Relaxed structures: InAs/GaSb on In0.5625Ga0.4375As(001)

Each layer is strained to the substrate's lattice, and an alloy is one quasirandom cell.

Bulk InAs, strained in its (001) plane (InAs), relaxed in r2SCAN+rVV10:
{"group": "I-4m2", "cell": {"a": 4.169, "c": 6.295}, "sites": [["As", "2d", 0, 0.5, 0.75], ["In", "2a", 0, 0, 0]]}

A superlattice of the two layers (6 As, 6 Ga, 6 In and 6 Sb atoms), relaxed in r2SCAN:
24
Lattice="4.1691 0 0 0 4.1691 0 0 0 37.7754" pbc="T T T"
In 0 0 0.786
As 2.084 0 2.358
In 2.084 2.085 3.935
As 0 2.085 5.508
In 0 0 7.082
As 2.085 0 8.655
In 2.085 2.085 10.228
As 0 2.085 11.802
In 0 0 13.375
As 2.085 0 14.948
In 2.085 2.085 16.521
As 0 2.085 18.109
Ga 0 0 19.463
Sb 2.085 0 21.038
Ga 2.085 2.085 22.607
Sb 0 2.085 24.18
Ga 0 0 25.753
Sb 2.085 0 27.326
Ga 2.085 2.085 28.899
Sb 0 2.085 30.472
Ga 0 0 32.046
Sb 2.085 0 33.618
Ga 2.085 2.085 35.193
Sb 0 2.085 36.752
